Relaxed structures from a DFT study of Y in place of Hf at the head-to-tail 90° domain wall on (011) in polar orthorhombic (Pca21) HfO2

They can include metastable forms and reference structures, such as a clean host or a free molecule. Learned potentials proposed many of the starting structures, and made any amorphous part.

The defect with the wall at one place (Hf87O176Y, charge -1), relaxed in r2SCAN+rVV10:
264
Lattice="7.1141 5.2312 0 0 10.4624 0 3.5564 -0.0795 39.3342" pbc="T T T"
O 1.436 3.365 0.296
O 1.436 8.596 0.296
O 4.854 3.728 0.763
O 1.606 6.048 0.812
O 4.855 8.959 0.763
O 1.606 11.28 0.812
Hf 6.672 7.958 0.855
Hf 6.672 13.189 0.855
Hf 3.157 2.464 0.956
O 5.028 6.365 1
Hf 3.157 7.695 0.956
O 5.028 11.596 1
O 6.776 9.694 2.116
O 6.776 14.925 2.116
O 2.944 4.059 2.495
O 2.944 9.29 2.495
Hf 4.827 5.04 2.618
O 7.157 7.105 2.607
Hf 4.827 10.271 2.618
O 7.157 12.336 2.607
Hf 1.322 5.399 2.77
O 3.186 6.656 2.769
Hf 1.322 10.631 2.77
O 3.186 11.887 2.769
O 4.951 8.537 3.851
O 4.951 13.768 3.851
O 1.139 3.81 4.329
O 5.432 5.92 4.34
O 1.139 9.041 4.329
O 5.432 11.151 4.34
Hf 2.993 2.779 4.406
Hf 2.993 8.01 4.406
O 1.413 1.212 4.613
O 1.413 6.443 4.613
Hf 6.647 7.675 4.554
Hf 6.647 12.907 4.554
O 3.173 4.53 5.604
O 3.172 9.761 5.604
O 3.67 7.151 6.106
O 6.447 9.243 6.106
O 3.67 12.382 6.106
O 6.447 14.474 6.106
Hf 1.194 5.053 6.194
Hf 1.194 10.284 6.194
Hf 4.86 5.394 6.319
Hf 4.86 10.626 6.319
O 6.726 6.618 6.395
O 6.726 11.849 6.395
O 1.385 3.299 7.377
O 1.385 8.53 7.378
O 4.654 3.832 7.882
O 1.896 5.916 7.884
O 4.654 9.063 7.881
O 1.896 11.147 7.883
Hf 6.512 8.014 7.974
Hf 6.513 13.244 7.974
Hf 3.076 2.444 8.099
Hf 3.077 7.676 8.099
O 4.934 6.454 8.171
O 4.934 11.685 8.171
O 6.712 4.541 9.145
O 6.712 9.774 9.146
O 2.868 4.008 9.659
O 7.22 7.154 9.659
O 2.869 9.241 9.658
O 7.219 12.385 9.66
Hf 4.725 5.061 9.75
Hf 4.726 10.294 9.751
Hf 1.288 5.397 9.878
Hf 1.288 10.628 9.877
O 3.146 6.62 9.951
O 3.146 11.851 9.95
O 4.923 3.305 10.928
O 4.923 8.536 10.925
O 1.083 3.834 11.428
O 5.433 5.921 11.432
O 1.086 9.066 11.427
O 5.429 11.153 11.436
Hf 2.937 2.78 11.531
Hf 2.938 8.013 11.53
O 1.358 1.226 11.726
O 1.355 6.457 11.728
Hf 6.613 7.684 11.658
Hf 6.615 12.916 11.66
O 3.131 4.522 12.736
O 3.135 9.753 12.742
O 3.635 1.908 13.212
O 6.428 4.019 13.202
O 3.64 7.142 13.205
O 6.421 9.249 13.206
Hf 8.261 10.303 13.309
Hf 8.263 15.538 13.311
Hf 4.835 5.383 13.438
Hf 4.836 10.619 13.444
O 6.668 6.632 13.498
O 6.664 11.864 13.502
O 1.323 3.336 14.529
O 1.326 8.573 14.526
O 1.766 0.744 14.988
O 4.708 3.8 14.973
O 1.776 5.979 14.974
O 4.708 9.035 14.989
Hf 6.5 7.97 15.117
Hf 6.501 13.209 15.119
Hf 3.048 2.488 15.205
Hf 3.046 7.724 15.198
O 4.89 6.422 15.277
O 4.89 11.651 15.298
O 6.674 4.427 16.489
O 6.687 9.643 16.517
O 2.923 4.116 16.601
O 2.915 9.326 16.655
O 7.057 7.042 16.821
O 7.122 12.291 16.804
Hf 4.685 5.098 16.905
Hf 4.699 10.304 16.911
O 2.999 1.469 17.01
Hf 8.409 5.344 17.013
O 3.035 6.709 16.992
Hf 8.429 10.587 17.002
O 4.88 3.436 18.179
O 4.891 8.652 18.251
O 8.609 8.88 18.565
O 4.963 11.434 18.55
O 8.524 14.121 18.602
O 4.808 6.093 18.678
Hf 6.695 13.08 18.747
Hf 3.17 2.459 18.819
Hf 3.135 7.676 18.844
Hf 6.762 7.872 18.765
O 8.376 6.291 18.863
O 8.45 11.516 18.857
O 6.638 4.377 20.01
O 6.788 9.529 20.009
O 3.373 4.023 20.383
O 3.249 9.183 20.385
Hf 8.559 4.977 20.503
O 6.326 7.01 20.532
Hf 8.604 10.217 20.521
O 6.444 12.276 20.539
O 3.098 1.417 20.598
O 3.152 6.613 20.641
Y 4.999 10.534 20.605
Hf 4.996 5.352 20.65
O 8.502 8.495 21.803
O 8.467 13.751 21.846
O 5.186 3.756 22.223
Hf 3.34 2.699 22.294
O 8.028 5.866 22.257
Hf 3.304 7.938 22.303
O 5.159 8.914 22.306
O 8.067 11.099 22.275
O 4.9 6.349 22.505
Hf 6.8 7.618 22.459
Hf 6.779 12.837 22.468
O 4.884 11.662 22.588
O 3.166 4.434 23.555
O 3.154 9.685 23.556
O 2.639 1.857 24.028
O 2.689 7.073 24.042
O 6.994 9.186 24.04
O 6.972 3.958 24.053
Hf 5.125 4.991 24.087
Hf 5.129 10.221 24.079
Hf 8.576 5.325 24.208
Hf 8.592 10.554 24.226
O 6.7 6.567 24.302
O 6.732 11.78 24.32
O 4.946 3.239 25.328
O 4.952 8.484 25.35
O 4.449 5.85 25.813
O 8.781 8.99 25.825
O 4.442 11.082 25.806
O 8.782 14.218 25.817
Hf 6.927 7.946 25.875
Hf 6.929 13.174 25.877
Hf 3.249 2.373 25.983
Hf 3.257 7.609 26
O 8.493 6.37 26.083
O 8.509 11.607 26.095
O 6.734 4.459 27.106
O 6.738 9.694 27.107
O 3.458 3.944 27.597
O 6.236 7.082 27.591
O 3.453 9.178 27.601
O 6.232 12.314 27.59
Hf 8.717 4.995 27.651
Hf 8.722 10.225 27.657
Hf 5.041 5.329 27.774
Hf 5.038 10.56 27.765
O 3.171 1.332 27.861
O 3.179 6.562 27.87
O 8.522 8.475 28.879
O 8.52 13.706 28.877
Hf 3.393 2.712 29.428
O 5.245 3.762 29.374
O 8.021 5.854 29.367
Hf 3.393 7.946 29.433
O 5.245 8.994 29.372
O 8.021 11.087 29.368
O 4.964 6.379 29.646
Hf 6.827 7.61 29.553
O 4.96 11.608 29.64
Hf 6.827 12.84 29.552
O 3.195 4.464 30.651
O 3.194 9.695 30.654
O 9.811 7.086 31.143
O 9.81 12.317 31.145
O 7.03 3.95 31.152
Hf 5.179 4.998 31.211
O 7.029 9.181 31.151
Hf 5.179 10.231 31.209
Hf 8.616 5.333 31.332
Hf 8.617 10.564 31.332
O 6.752 6.564 31.423
O 6.75 11.796 31.422
O 4.987 3.254 32.44
O 4.986 8.485 32.438
O 4.485 5.86 32.918
O 8.811 8.996 32.92
O 4.485 11.091 32.917
O 8.811 14.227 32.921
Hf 6.968 7.944 32.991
Hf 6.968 13.175 32.991
Hf 3.29 2.389 33.112
Hf 3.29 7.621 33.113
O 8.54 6.382 33.201
O 8.539 11.613 33.2
O 6.776 4.435 34.267
O 6.776 9.666 34.267
O 3.47 3.959 34.696
O 6.277 7.066 34.691
O 3.47 9.19 34.696
O 6.278 12.297 34.691
Hf 8.759 5.011 34.774
Hf 8.759 10.243 34.774
Hf 5.065 5.317 34.895
Hf 5.066 10.549 34.895
O 3.235 1.348 34.969
O 3.235 6.579 34.969
O 8.586 8.522 36.04
O 8.586 13.753 36.04
O 5.17 3.722 36.48
O 8.166 5.931 36.468
O 5.17 8.953 36.48
O 8.166 11.162 36.468
Hf 3.396 2.665 36.583
Hf 6.852 7.667 36.65
Hf 3.396 7.896 36.583
Hf 6.852 12.898 36.65
O 5.005 6.332 36.758
O 5.005 11.563 36.758
O 6.981 4.056 38.102
O 6.981 9.288 38.102
O 10.315 9.556 38.053
O 10.315 14.787 38.053
O 9.964 6.966 38.311
O 9.964 12.197 38.311
Hf 5.206 5.005 38.367
Hf 5.206 10.236 38.367
Hf 8.586 5.316 38.468
O 6.884 6.672 38.457
Hf 8.586 10.547 38.468
O 6.884 11.903 38.457

The defect with the wall at one place (Hf87O176Y, charge -1), relaxed in r2SCAN+rVV10:
264
Lattice="7.1141 5.2312 0 0 10.4624 0 3.5564 -0.0795 39.3342" pbc="T T T"
O 1.442 3.36 0.309
O 1.442 8.591 0.309
O 4.858 3.722 0.775
O 1.618 6.04 0.825
O 4.858 8.953 0.775
O 1.618 11.271 0.825
Hf 6.677 7.954 0.865
Hf 6.677 13.185 0.865
Hf 3.162 2.457 0.969
O 5.033 6.359 1.011
Hf 3.162 7.688 0.969
O 5.033 11.59 1.011
O 6.782 9.688 2.129
O 6.782 14.919 2.129
O 2.95 4.05 2.51
O 2.95 9.281 2.51
Hf 4.833 5.033 2.629
O 7.165 7.098 2.618
Hf 4.833 10.264 2.629
O 7.165 12.33 2.618
Hf 1.329 5.391 2.782
O 3.194 6.647 2.783
Hf 1.329 10.623 2.782
O 3.194 11.879 2.783
O 4.959 8.529 3.864
O 4.959 13.76 3.864
O 1.147 3.8 4.343
O 1.147 9.032 4.343
Hf 3.002 2.769 4.419
O 5.441 5.91 4.353
Hf 3.002 8 4.42
O 5.441 11.142 4.353
O 1.421 1.202 4.626
O 1.421 6.433 4.626
Hf 6.655 7.665 4.566
Hf 6.655 12.896 4.566
O 3.182 4.519 5.618
O 3.182 9.751 5.618
O 3.681 7.14 6.12
O 6.457 9.231 6.122
O 3.681 12.371 6.12
O 6.457 14.462 6.122
Hf 1.204 5.041 6.207
Hf 1.204 10.272 6.207
Hf 4.871 5.383 6.333
Hf 4.871 10.614 6.332
O 6.736 6.606 6.409
O 6.737 11.838 6.409
O 1.396 3.285 7.39
O 1.396 8.516 7.39
O 4.665 3.82 7.897
O 1.908 5.901 7.898
O 4.664 9.051 7.897
O 1.908 11.132 7.898
Hf 6.524 8.001 7.988
Hf 6.524 13.232 7.988
Hf 3.087 2.429 8.113
Hf 3.087 7.66 8.113
O 4.946 6.439 8.187
O 4.947 11.671 8.186
O 6.725 4.529 9.159
O 6.725 9.761 9.159
O 2.877 3.989 9.673
O 7.238 7.141 9.673
O 2.877 9.221 9.673
O 7.237 12.373 9.674
Hf 4.736 5.043 9.765
Hf 4.736 10.275 9.765
Hf 1.302 5.382 9.892
Hf 1.302 10.614 9.891
O 3.16 6.603 9.966
O 3.161 11.834 9.966
O 4.941 3.28 10.93
O 4.941 8.512 10.929
O 1.089 3.822 11.448
O 5.453 5.9 11.449
O 1.09 9.055 11.449
Hf 2.95 2.767 11.545
Hf 2.95 8 11.545
O 5.452 11.132 11.451
O 1.374 1.21 11.742
O 1.373 6.441 11.743
Hf 6.629 7.659 11.669
Hf 6.631 12.892 11.67
O 3.155 4.532 12.699
O 3.157 9.764 12.703
O 3.665 1.91 13.229
O 6.419 3.99 13.224
O 3.669 7.143 13.225
O 6.416 9.219 13.224
Hf 8.279 10.273 13.32
Hf 8.281 15.509 13.323
Hf 4.841 5.382 13.449
Hf 4.843 10.616 13.449
O 6.702 6.597 13.518
O 6.701 11.831 13.521
O 1.37 3.276 14.477
O 1.371 8.516 14.476
O 1.882 0.668 15.009
O 4.629 3.822 14.996
O 1.889 5.894 14.995
O 4.633 9.048 15.002
Hf 6.495 7.992 15.095
Hf 6.495 13.234 15.096
Hf 3.055 2.432 15.239
Hf 3.052 7.659 15.233
O 4.912 6.445 15.296
O 4.912 11.68 15.301
O 6.683 4.526 16.27
O 6.694 9.742 16.269
O 2.852 3.994 16.773
O 7.193 7.137 16.784
O 2.858 9.215 16.792
O 7.249 12.383 16.752
Hf 4.697 5.05 16.879
Hf 4.707 10.278 16.866
Hf 8.379 5.372 17.018
Hf 8.386 10.608 17.009
O 3.112 1.369 17.093
O 3.125 6.604 17.073
O 4.874 3.32 18.101
O 4.877 8.594 18.187
O 8.227 9.047 18.547
O 5.457 11.195 18.453
O 8.185 14.271 18.517
O 5.357 5.943 18.553
Hf 2.915 2.738 18.694
Hf 2.896 7.977 18.689
Hf 6.602 7.685 18.797
Hf 6.597 12.909 18.773
O 8.425 6.412 18.871
O 8.466 11.65 18.861
O 3.115 4.438 20.034
O 2.965 9.57 20.064
O 6.435 4.008 20.272
O 3.461 1.865 20.407
O 3.559 7.055 20.385
O 6.579 9.143 20.378
Hf 8.202 5.034 20.486
Hf 8.257 10.295 20.49
Y 4.837 10.5 20.55
Hf 4.843 5.337 20.574
O 6.575 6.618 20.592
O 6.671 11.883 20.601
O 8.513 8.633 21.837
O 8.421 13.842 21.821
O 4.977 3.692 22.217
O 8.408 6.072 22.235
O 8.561 11.306 22.234
Hf 6.74 7.729 22.326
Hf 3.144 7.82 22.328
O 4.977 8.83 22.314
Hf 3.208 2.61 22.353
O 4.812 6.264 22.43
Hf 6.662 12.937 22.363
O 4.851 11.592 22.532
O 3.082 9.593 23.62
O 3.123 4.339 23.689
O 6.896 4.069 23.963
O 6.927 9.303 23.955
O 2.748 1.777 24.121
Hf 5.029 5.027 24.078
O 2.829 7 24.132
Hf 5.018 10.208 24.054
Hf 8.542 5.356 24.194
O 6.713 6.677 24.162
Hf 8.579 10.584 24.205
O 6.797 11.904 24.161
O 4.95 3.267 25.355
O 4.943 8.513 25.387
O 4.527 5.892 25.846
Hf 6.888 7.949 25.849
O 8.731 8.969 25.819
O 4.517 11.123 25.814
Hf 6.894 13.179 25.846
O 8.737 14.201 25.804
Hf 3.249 2.4 26.009
Hf 3.251 7.628 26.037
O 8.449 6.363 26.07
O 8.479 11.596 26.076
O 6.727 4.447 27.123
O 6.73 9.684 27.124
O 3.444 3.971 27.595
Hf 8.691 5.002 27.646
O 6.258 7.089 27.595
O 3.435 9.205 27.601
O 6.256 12.317 27.586
Hf 8.697 10.227 27.651
Hf 5.047 5.339 27.786
Hf 5.042 10.57 27.764
O 3.161 1.348 27.851
O 3.165 6.573 27.874
O 8.523 8.489 28.897
O 8.52 13.72 28.893
Hf 3.385 2.721 29.434
O 5.236 3.763 29.38
O 8.023 5.864 29.371
Hf 3.384 7.957 29.442
O 5.236 8.997 29.376
O 8.021 11.094 29.372
Hf 6.825 12.848 29.55
O 4.962 6.387 29.648
Hf 6.825 7.621 29.555
O 4.958 11.614 29.635
O 3.195 4.468 30.664
O 3.193 9.7 30.667
O 9.816 7.089 31.149
O 7.025 3.959 31.158
Hf 5.176 5.005 31.216
O 7.024 9.192 31.158
Hf 5.175 10.239 31.211
O 9.813 12.321 31.151
Hf 8.613 5.339 31.336
Hf 8.614 10.568 31.335
O 6.752 6.574 31.426
O 6.748 11.806 31.423
O 4.986 8.494 32.448
O 4.986 3.262 32.451
O 4.489 5.867 32.926
O 8.808 8.997 32.926
O 4.49 11.098 32.925
O 8.808 14.229 32.928
Hf 6.965 7.948 32.997
Hf 6.966 13.178 32.996
Hf 3.29 2.394 33.118
Hf 3.29 7.626 33.119
O 8.54 6.384 33.206
O 8.539 11.614 33.205
O 6.778 4.436 34.279
O 6.778 9.667 34.28
O 3.47 3.962 34.704
O 6.282 7.067 34.7
O 3.47 9.193 34.704
O 6.282 12.298 34.7
Hf 8.759 5.014 34.781
Hf 8.759 10.245 34.781
Hf 5.066 5.319 34.902
Hf 5.066 10.551 34.901
O 3.237 1.352 34.975
O 3.236 6.583 34.975
O 8.588 8.525 36.052
O 8.589 13.757 36.053
O 5.169 3.72 36.489
O 8.173 5.934 36.478
O 5.169 8.951 36.49
O 8.173 11.165 36.478
Hf 3.396 2.664 36.592
Hf 3.396 7.895 36.593
Hf 6.854 7.668 36.658
Hf 6.854 12.899 36.658
O 5.008 6.329 36.767
O 5.008 11.56 36.767
O 6.983 4.058 38.11
O 6.984 9.289 38.11
O 10.318 9.551 38.069
O 10.317 14.782 38.069
O 9.972 6.961 38.322
O 9.973 12.192 38.323
Hf 5.208 5.002 38.376
Hf 5.208 10.233 38.376
Hf 8.589 5.314 38.476
O 6.889 6.673 38.465
Hf 8.589 10.545 38.476
O 6.889 11.904 38.465

The defect with the wall at one place (Hf87O176Y, charge -1), relaxed in r2SCAN+rVV10:
264
Lattice="7.1141 5.2312 0 0 10.4624 0 3.5564 -0.0795 39.3342" pbc="T T T"
O 1.426 3.36 0.306
O 1.426 8.591 0.306
O 4.842 3.724 0.771
O 1.604 6.04 0.823
O 4.842 8.955 0.771
O 1.603 11.272 0.823
Hf 6.661 7.956 0.862
Hf 6.661 13.187 0.862
Hf 3.146 2.458 0.966
O 5.017 6.361 1.008
Hf 3.146 7.689 0.966
O 5.017 11.592 1.008
O 6.766 9.689 2.125
O 6.766 14.921 2.125
O 2.936 4.051 2.507
O 2.936 9.283 2.507
Hf 4.818 5.034 2.627
O 7.151 7.1 2.614
Hf 4.818 10.265 2.626
O 7.151 12.332 2.614
Hf 1.315 5.393 2.779
O 3.179 6.648 2.78
Hf 1.315 10.624 2.779
O 3.179 11.88 2.78
O 4.945 8.53 3.86
O 4.946 13.761 3.86
O 1.134 3.802 4.34
O 5.427 5.911 4.35
O 1.134 9.033 4.34
O 5.428 11.143 4.35
Hf 2.987 2.77 4.417
Hf 2.988 8.001 4.417
O 1.407 1.203 4.623
O 1.407 6.434 4.623
Hf 6.641 7.667 4.564
Hf 6.641 12.898 4.564
O 3.169 4.521 5.615
O 3.169 9.752 5.615
O 3.669 7.141 6.117
O 6.444 9.232 6.119
O 3.669 12.372 6.117
O 6.444 14.463 6.119
Hf 1.191 5.042 6.205
Hf 1.191 10.273 6.205
Hf 4.858 5.384 6.33
Hf 4.858 10.616 6.33
O 6.723 6.607 6.406
O 6.724 11.838 6.406
O 1.384 3.286 7.387
O 1.384 8.517 7.387
O 4.652 3.821 7.894
O 1.897 5.902 7.895
O 4.652 9.052 7.894
O 1.897 11.133 7.895
Hf 6.511 8.002 7.985
Hf 6.512 13.233 7.986
Hf 3.075 2.43 8.11
Hf 3.075 7.661 8.111
O 4.934 6.441 8.184
O 4.935 11.672 8.183
O 6.714 4.531 9.155
O 6.714 9.763 9.155
O 2.865 3.99 9.67
O 7.227 7.143 9.67
O 2.865 9.222 9.67
O 7.228 12.374 9.671
Hf 4.725 5.044 9.762
Hf 4.725 10.275 9.762
Hf 1.291 5.383 9.889
Hf 1.291 10.615 9.889
O 3.15 6.604 9.964
O 3.15 11.835 9.963
O 4.931 3.28 10.925
O 4.93 8.512 10.924
O 1.078 3.824 11.444
O 5.444 5.901 11.446
O 1.079 9.057 11.445
O 5.444 11.132 11.447
Hf 2.94 2.769 11.542
Hf 2.94 8.002 11.542
O 1.365 1.212 11.74
O 1.364 6.442 11.741
Hf 6.619 7.659 11.666
Hf 6.621 12.892 11.668
O 3.146 4.534 12.695
O 3.148 9.767 12.697
O 3.661 1.914 13.224
O 6.406 3.988 13.219
O 3.663 7.145 13.221
O 6.404 9.217 13.22
Hf 8.267 10.271 13.317
Hf 8.27 15.508 13.32
Hf 4.833 5.384 13.447
Hf 4.835 10.617 13.446
O 6.694 6.598 13.516
O 6.693 11.83 13.518
O 1.364 3.273 14.467
O 1.365 8.511 14.461
O 1.879 0.667 15.004
O 4.617 3.828 14.998
O 1.885 5.894 14.991
O 4.617 9.054 14.999
Hf 6.485 7.996 15.094
Hf 6.487 13.237 15.093
Hf 3.049 2.429 15.231
Hf 3.044 7.656 15.227
O 4.906 6.448 15.293
O 4.907 11.681 15.297
O 6.682 4.544 16.236
O 6.693 9.761 16.232
O 2.837 3.99 16.771
O 7.193 7.148 16.782
O 2.829 9.208 16.787
O 7.251 12.396 16.751
Hf 4.695 5.048 16.877
Hf 4.699 10.271 16.861
Hf 8.366 5.384 17.011
Hf 8.374 10.617 16.999
O 3.116 1.364 17.087
O 3.13 6.593 17.07
O 4.892 3.304 18.062
O 4.89 8.553 18.107
O 5.495 11.167 18.449
O 8.174 9.064 18.546
O 8.116 14.294 18.521
O 5.41 5.908 18.566
Hf 2.905 2.768 18.663
Hf 2.884 7.998 18.658
Hf 6.593 7.666 18.805
Hf 6.591 12.89 18.781
O 8.426 6.444 18.862
O 8.46 11.679 18.852
O 3.101 4.528 19.862
O 2.971 9.669 19.869
O 3.526 1.955 20.374
O 6.387 3.977 20.365
O 3.626 7.135 20.357
O 6.502 9.139 20.382
Hf 8.246 10.286 20.447
Hf 8.217 5.034 20.451
Y 4.806 10.552 20.543
Hf 4.807 5.364 20.57
O 6.64 6.591 20.649
O 6.719 11.863 20.645
O 8.41 13.795 21.737
O 8.442 8.602 21.795
O 4.676 3.8 22.147
O 8.904 11.173 22.145
O 8.828 5.964 22.151
O 4.737 8.946 22.249
Hf 3.036 7.7 22.335
Hf 6.51 7.921 22.26
Hf 6.463 13.167 22.255
Hf 3.044 2.461 22.352
O 4.882 6.361 22.431
O 4.906 11.68 22.535
O 6.668 4.359 23.726
O 2.896 9.298 23.824
O 6.69 9.593 23.777
O 2.93 4.047 23.891
Hf 4.688 5.057 24.048
O 7.029 6.994 24.002
Hf 4.682 10.269 24.043
O 7.121 12.261 23.974
Hf 8.402 5.332 24.144
O 3.036 6.688 24.148
Hf 8.425 10.567 24.128
O 2.987 1.436 24.165
O 4.913 3.343 25.348
O 4.888 8.582 25.375
O 4.787 6.031 25.834
O 8.567 8.883 25.828
O 4.817 11.276 25.816
O 8.572 14.12 25.81
Hf 3.171 2.451 25.934
Hf 6.756 7.887 25.878
Hf 6.764 13.102 25.866
O 8.393 6.29 26.017
Hf 3.167 7.662 25.957
O 8.423 11.515 26.008
O 6.668 4.379 27.179
O 6.669 9.617 27.189
O 3.381 4.034 27.531
O 3.374 9.265 27.535
Hf 8.606 4.996 27.63
Hf 8.61 10.224 27.634
O 6.339 12.26 27.649
O 6.322 7.034 27.652
O 3.159 1.406 27.755
Hf 5.014 5.349 27.777
O 3.153 6.631 27.776
Hf 5.009 10.585 27.764
O 8.505 8.501 28.916
O 8.504 13.734 28.917
Hf 3.342 2.72 29.413
O 5.19 3.744 29.37
O 8.05 5.881 29.379
Hf 3.341 7.955 29.421
O 5.188 8.978 29.37
O 8.051 11.109 29.384
O 4.92 6.377 29.635
Hf 6.806 7.629 29.573
O 4.918 11.607 29.625
Hf 6.809 12.857 29.571
O 3.174 4.456 30.669
O 3.173 9.69 30.672
O 9.811 7.088 31.143
O 9.809 12.32 31.146
O 6.997 3.971 31.154
Hf 5.142 5.003 31.21
O 6.997 9.202 31.154
Hf 5.143 10.236 31.207
Hf 8.598 5.339 31.334
Hf 8.6 10.569 31.335
O 6.727 6.576 31.42
O 6.724 11.807 31.42
O 4.97 3.265 32.456
O 4.969 8.497 32.455
O 4.471 5.868 32.923
O 8.786 8.995 32.924
O 4.471 11.098 32.922
O 8.786 14.227 32.924
Hf 6.943 7.949 32.998
Hf 6.944 13.181 32.998
Hf 3.271 2.396 33.114
Hf 3.272 7.628 33.116
O 8.522 6.385 33.199
O 8.521 11.616 33.2
O 6.76 4.436 34.281
O 6.76 9.668 34.281
O 3.45 3.965 34.701
O 6.266 7.066 34.697
O 3.45 9.196 34.701
O 6.266 12.297 34.698
Hf 8.74 5.016 34.778
Hf 8.74 10.247 34.778
Hf 5.047 5.319 34.9
Hf 5.047 10.551 34.899
O 3.219 1.354 34.971
O 3.219 6.585 34.971
O 8.571 8.527 36.051
O 8.571 13.758 36.051
O 5.151 3.72 36.486
O 8.158 5.937 36.475
O 5.151 8.951 36.486
O 8.158 11.168 36.475
Hf 3.377 2.664 36.59
Hf 3.377 7.896 36.59
Hf 6.837 7.67 36.656
Hf 6.837 12.901 36.656
O 4.991 6.329 36.763
O 4.991 11.561 36.763
O 6.966 4.06 38.106
O 6.966 9.292 38.106
O 10.301 9.55 38.068
O 10.3 14.782 38.068
O 9.958 6.961 38.32
O 9.958 12.192 38.32
Hf 5.19 5.003 38.374
Hf 5.191 10.235 38.373
Hf 8.572 5.315 38.474
O 6.873 6.675 38.462
Hf 8.572 10.546 38.473
O 6.873 11.907 38.462
